Relaxed crystal structures

InHSeS (Cmc21), relaxed in r2SCAN+rVV10:
{"group": "Cmc2_1", "cell": {"a": 3.782, "b": 14.392, "c": 6.193}, "sites": [["In", "4a", 0, 0.1927, 0], ["H", "4a", 0, 0.4761, 0.4129], ["Se", "4a", 0, 0.177, 0.5768], ["S", "4a", 0, 0.4264, 0.5995]]}

BiInSe2S (R3m), relaxed in r2SCAN+rVV10:
{"group": "R3m", "cell": {"a": 3.995, "c": 28.367}, "sites": [["S", "3a", 0, 0, 0], ["Bi", "3a", 0, 0, 0.4003], ["Se", "3a", 0, 0, 0.7905], ["In", "3a", 0, 0, 0.6081], ["Se", "3a", 0, 0, 0.228]]}

BiInTeSe2 (R3m), relaxed in r2SCAN+rVV10:
{"group": "R3m", "cell": {"a": 4.143, "c": 29.29}, "sites": [["Te", "3a", 0, 0, 0], ["Bi", "3a", 0, 0, 0.4076], ["Se", "3a", 0, 0, 0.7935], ["In", "3a", 0, 0, 0.5994], ["Se", "3a", 0, 0, 0.2228]]}

Bi2InSe4I (R3m), relaxed in r2SCAN+rVV10:
{"group": "R3m", "cell": {"a": 4.104, "c": 49.074}, "sites": [["Se", "3a", 0, 0, 0], ["In", "3a", 0, 0, 0.3592], ["Se", "3a", 0, 0, 0.7285], ["Bi", "3a", 0, 0, 0.102], ["Se", "3a", 0, 0, 0.4671], ["I", "3a", 0, 0, 0.8643], ["Bi", "3a", 0, 0, 0.2425], ["Se", "3a", 0, 0, 0.6075]]}

BiIn2Se3I (R3m), relaxed in r2SCAN+rVV10:
{"group": "R3m", "cell": {"a": 4.099, "c": 45.612}, "sites": [["Se", "3a", 0, 0, 0], ["In", "3a", 0, 0, 0.6935], ["In", "3a", 0, 0, 0.7547], ["Se", "3a", 0, 0, 0.1148], ["I", "3a", 0, 0, 0.8533], ["Bi", "3a", 0, 0, 0.568], ["Se", "3a", 0, 0, 0.2688]]}

BiInSe2I (R3m), relaxed in r2SCAN+rVV10:
{"group": "R3m", "cell": {"a": 4.133, "c": 65.986}, "sites": [["Se", "3a", 0, 0, 0], ["In", "3a", 0, 0, 0.6849], ["In", "3a", 0, 0, 0.7272], ["Se", "3a", 0, 0, 0.0788], ["I", "3a", 0, 0, 0.7952], ["Bi", "3a", 0, 0, 0.4948], ["Se", "3a", 0, 0, 0.1848], ["I", "3a", 0, 0, 0.8994], ["Bi", "3a", 0, 0, 0.5991], ["Se", "3a", 0, 0, 0.289]]}
